Relaxed structures: F-43m CdS(110) on Fd-3m Ge(100)

2 cells of CdS(110) on 3 of Ge(100), with [1-10] along [011]; the film is strained by +2.4% and −3.5% in the plane and +0.0% along its normal. The learned potential PET-MAD placed the film on the substrate, for up to three pairs of terminations. DFT then relaxed up to 6 Å on each side of the interface, with the rest of the substrate held and the rest of the film rigid, and the same atoms of each slab alone.

The interface (22 Cd, 48 Ge, 6 H and 22 S atoms), relaxed in r2SCAN+rVV10:
98
Lattice="4.0008 0 0 0 12.0024 0 0 0 60.48" pbc="T T F"
H 1.194 2.016 7.825
H 2.812 2.007 7.83
H 1.194 6.016 7.825
H 2.812 6.008 7.83
H 1.194 10.017 7.825
H 2.812 10.009 7.83
Ge 0.005 2.009 8.769
Ge 0.005 6.01 8.769
Ge 0.005 10.011 8.769
Ge 0.003 0.008 10.147
Ge 0.003 4.009 10.147
Ge 0.003 8.01 10.147
Ge 2.004 0.005 11.556
Ge 2.004 4.005 11.556
Ge 2.004 8.006 11.556
Ge 2.001 2.004 12.977
Ge 2.001 6.005 12.977
Ge 2.001 10.006 12.977
Ge 0 2 14.394
Ge 0 6.001 14.394
Ge 0 10.002 14.394
Ge 0 0 15.808
Ge 0 4.001 15.808
Ge 0 8.002 15.808
Ge 2 0 17.223
Ge 2 4.001 17.223
Ge 2 8.002 17.223
Ge 2 2 18.637
Ge 2 6.001 18.637
Ge 2 10.002 18.637
Ge 0 2 20.052
Ge 0 6.001 20.052
Ge 0 10.002 20.052
Ge 0 0 21.466
Ge 0 4.001 21.466
Ge 0 8.002 21.466
Ge 2 0 22.881
Ge 2 4.001 22.881
Ge 2 8.002 22.881
Ge 2 2 24.295
Ge 2 6.001 24.295
Ge 2 10.002 24.295
Ge 3.997 1.987 25.7
Ge 0.018 5.97 25.71
Ge 3.982 10.03 25.741
Ge 0.172 3.957 27.133
Ge 0.007 7.979 27.1
Ge 3.829 0.044 27.182
Ge 2.002 7.882 28.533
Ge 2.216 3.992 28.581
Ge 1.784 0.166 28.652
Ge 1.52 9.969 29.719
Ge 1.969 5.975 30.046
Ge 2.665 2.021 30.176
Cd 3.805 0.059 31.746
Cd 3.895 5.131 31.705
S 1.763 3.281 31.989
S 1.788 10.279 31.975
Cd 1.837 8.289 33.722
S 3.841 6.721 33.766
S 3.847 0.713 34.19
Cd 1.855 2.207 34.262
Cd 3.844 5.393 35.931
S 1.839 9.587 35.94
S 1.843 3.855 36.117
Cd 3.838 11.107 36.106
S 3.846 0.703 38.085
Cd 1.846 2.249 38.087
S 3.846 6.705 38.085
Cd 1.846 8.25 38.087
S 1.845 3.704 40.158
Cd 3.846 5.249 40.16
S 1.845 9.705 40.158
Cd 3.846 11.251 40.16
S 3.846 0.703 42.231
Cd 1.846 2.249 42.233
S 3.846 6.705 42.231
Cd 1.846 8.25 42.233
S 1.845 3.704 44.305
Cd 3.846 5.249 44.306
S 1.845 9.705 44.305
Cd 3.846 11.251 44.306
S 3.846 0.703 46.378
Cd 1.846 2.249 46.379
S 3.846 6.705 46.378
Cd 1.846 8.25 46.379
Cd 3.847 5.202 48.387
Cd 3.847 11.203 48.387
S 1.846 3.658 48.485
S 1.846 9.659 48.485
S 3.849 0.69 50.445
S 3.849 6.691 50.445
Cd 1.849 2.228 50.64
Cd 1.849 8.229 50.64
Cd 3.848 4.814 52.05
Cd 3.848 10.816 52.05
S 1.848 3.583 52.737
S 1.848 9.585 52.737

The strained slab of F-43m CdS(110) alone (22 Cd and 22 S atoms), relaxed in r2SCAN+rVV10:
44
Lattice="4.0008 0 0 0 12.0024 0 0 0 34.56" pbc="T T F"
S 1.835 3.492 6.775
S 1.835 9.493 6.775
Cd 3.835 4.723 7.462
Cd 3.835 10.725 7.462
Cd 1.835 2.137 8.873
Cd 1.835 8.138 8.873
S 3.835 0.599 9.066
S 3.835 6.6 9.066
S 1.833 3.567 11.028
S 1.833 9.568 11.028
Cd 3.834 5.11 11.124
Cd 3.834 11.111 11.124
S 3.833 0.612 13.133
Cd 1.833 2.158 13.134
S 3.833 6.614 13.133
Cd 1.833 8.159 13.134
S 1.832 3.613 15.206
Cd 3.833 5.158 15.207
S 1.832 9.614 15.206
Cd 3.833 11.16 15.207
S 3.833 0.612 17.279
Cd 1.833 2.158 17.28
S 3.833 6.614 17.279
Cd 1.833 8.159 17.28
S 1.832 3.613 19.352
Cd 3.833 5.158 19.354
S 1.832 9.614 19.352
Cd 3.833 11.16 19.354
S 3.833 0.612 21.425
Cd 1.833 2.158 21.427
S 3.833 6.614 21.425
Cd 1.833 8.159 21.427
Cd 3.834 5.111 23.434
Cd 3.834 11.112 23.434
S 1.833 3.567 23.532
S 1.833 9.568 23.532
S 3.836 0.599 25.493
S 3.836 6.6 25.493
Cd 1.836 2.137 25.687
Cd 1.836 8.138 25.687
Cd 3.835 4.723 27.097
Cd 3.835 10.725 27.097
S 1.835 3.492 27.785
S 1.835 9.494 27.785
